Relaxed structures: FePd2Cu

Films of FePd2Cu with (100) faces were cut to different thicknesses. Each has the bulk's composition, and bare surfaces. Indices refer to the conventional cell of the ordered crystal (I4/mmm). On the tetragonal axes of the simpler crystal in which Fe and Cu aren't told apart, (100) is of the type {110}. The in-plane lattice was held at the bulk's, and all atoms relaxed.

FePd2Cu (I4/mmm), spin-polarized, relaxed in r2SCAN (VASP):
{"group": "I4/mmm", "cell": {"a": 3.95, "c": 6.935}, "sites": [["Cu", "2b", 0, 0, 0.5], ["Fe", "2a", 0, 0, 0], ["Pd", "4d", 0, 0.5, 0.25]]}

The (100) surface of FePd2Cu (I4/mmm), 3.9 Å film, spin-polarized, relaxed in PBEsol (our DFT code):
8
Lattice="7.0021 0 0 0 3.8786 0 0 0 14.9393" pbc="T T F"
Pd 1.866 0 6.491
Pd 5.136 0 6.491
Cu 0 1.939 6.477
Fe 3.501 1.939 6.756
Fe 0 0 8.184
Pd 1.635 1.939 8.448
Pd 5.367 1.939 8.448
Cu 3.501 0 8.463

The (100) surface of FePd2Cu (I4/mmm), 3.9 Å film, spin-polarized, relaxed in r2SCAN (VASP):
8
Lattice="6.9355 0 0 0 3.9501 0 0 0 14.9393" pbc="T T F"
Pd 1.802 0 6.481
Pd 5.133 0 6.481
Cu 0 1.975 6.485
Fe 3.468 1.975 6.652
Fe 0 0 8.287
Cu 3.468 0 8.455
Pd 1.666 1.975 8.459
Pd 5.27 1.975 8.459

The (100) surface of FePd2Cu (I4/mmm), 5.8 Å film, spin-polarized, relaxed in PBEsol (our DFT code):
12
Lattice="7.0021 0 0 0 3.8786 0 0 0 16.8786" pbc="T T F"
Pd 1.795 0 6.502
Pd 5.207 0 6.502
Cu 0 1.939 6.531
Fe 3.501 1.939 6.616
Fe 0 0 8.439
Cu 3.501 0 8.439
Pd 1.729 1.939 8.439
Pd 5.273 1.939 8.439
Cu 0 1.939 10.348
Fe 3.501 1.939 10.263
Pd 1.795 0 10.377
Pd 5.207 0 10.377

The (100) surface of FePd2Cu (I4/mmm), 5.8 Å film, spin-polarized, relaxed in r2SCAN (VASP):
12
Lattice="6.9355 0 0 0 3.9501 0 0 0 16.8786" pbc="T T F"
Pd 1.757 0 6.475
Pd 5.178 0 6.475
Cu 0 1.975 6.467
Fe 3.468 1.975 6.544
Fe 0 0 8.439
Cu 3.468 0 8.439
Pd 1.711 1.975 8.439
Pd 5.224 1.975 8.439
Fe 3.468 1.975 10.334
Pd 1.757 0 10.404
Pd 5.178 0 10.404
Cu 0 1.975 10.412

The (100) surface of FePd2Cu (I4/mmm), 7.8 Å film, spin-polarized, relaxed in PBEsol (our DFT code):
16
Lattice="7.0021 0 0 0 3.8786 0 0 0 18.8178" pbc="T T F"
Pd 1.81 0 6.499
Pd 5.192 0 6.499
Cu 0 1.939 6.543
Fe 3.501 1.939 6.619
Fe 0 0 8.373
Cu 3.501 0 8.443
Pd 1.746 1.939 8.441
Pd 5.256 1.939 8.441
Pd 1.755 0 10.376
Pd 5.247 0 10.376
Cu 0 1.939 10.375
Fe 3.501 1.939 10.445
Fe 0 0 12.199
Cu 3.501 0 12.275
Pd 1.691 1.939 12.319
Pd 5.311 1.939 12.319

The (100) surface of FePd2Cu (I4/mmm), 7.8 Å film, spin-polarized, relaxed in r2SCAN (VASP):
16
Lattice="6.9355 0 0 0 3.9501 0 0 0 18.8178" pbc="T T F"
Pd 1.775 0 6.46
Pd 5.16 0 6.46
Cu 0 1.975 6.467
Fe 3.468 1.975 6.543
Fe 0 0 8.377
Cu 3.468 0 8.421
Pd 1.726 1.975 8.421
Pd 5.209 1.975 8.421
Pd 1.741 0 10.397
Pd 5.194 0 10.397
Cu 0 1.975 10.397
Fe 3.468 1.975 10.441
Fe 0 0 12.274
Cu 3.468 0 12.351
Pd 1.693 1.975 12.358
Pd 5.243 1.975 12.358

The (100) surface of FePd2Cu (I4/mmm), 9.7 Å film, spin-polarized, relaxed in PBEsol (our DFT code):
20
Lattice="7.0021 0 0 0 3.8786 0 0 0 20.7571" pbc="T T F"
Pd 1.81 0 6.494
Pd 5.192 0 6.494
Cu 0 1.939 6.536
Fe 3.501 1.939 6.619
Fe 0 0 8.383
Cu 3.501 0 8.45
Pd 1.74 1.939 8.44
Pd 5.262 1.939 8.44
Pd 1.735 0 10.379
Pd 5.267 0 10.379
Cu 0 1.939 10.379
Fe 3.501 1.939 10.379
Cu 3.501 0 12.307
Pd 1.74 1.939 12.318
Pd 5.262 1.939 12.318
Fe 0 0 12.374
Fe 3.501 1.939 14.138
Cu 0 1.939 14.221
Pd 1.81 0 14.263
Pd 5.192 0 14.263

The (100) surface of FePd2Cu (I4/mmm), 9.7 Å film, spin-polarized, relaxed in r2SCAN (VASP):
20
Lattice="6.9355 0 0 0 3.9501 0 0 0 20.7571" pbc="T T F"
Pd 1.777 0 6.436
Pd 5.159 0 6.436
Cu 0 1.975 6.457
Fe 3.468 1.975 6.531
Fe 0 0 8.366
Cu 3.468 0 8.404
Pd 1.726 1.975 8.405
Pd 5.209 1.975 8.405
Pd 1.727 0 10.379
Pd 5.208 0 10.379
Cu 0 1.975 10.379
Fe 3.468 1.975 10.379
Fe 0 0 12.391
Cu 3.468 0 12.353
Pd 1.726 1.975 12.352
Pd 5.209 1.975 12.352
Fe 3.468 1.975 14.226
Pd 1.777 0 14.321
Pd 5.159 0 14.321
Cu 0 1.975 14.301
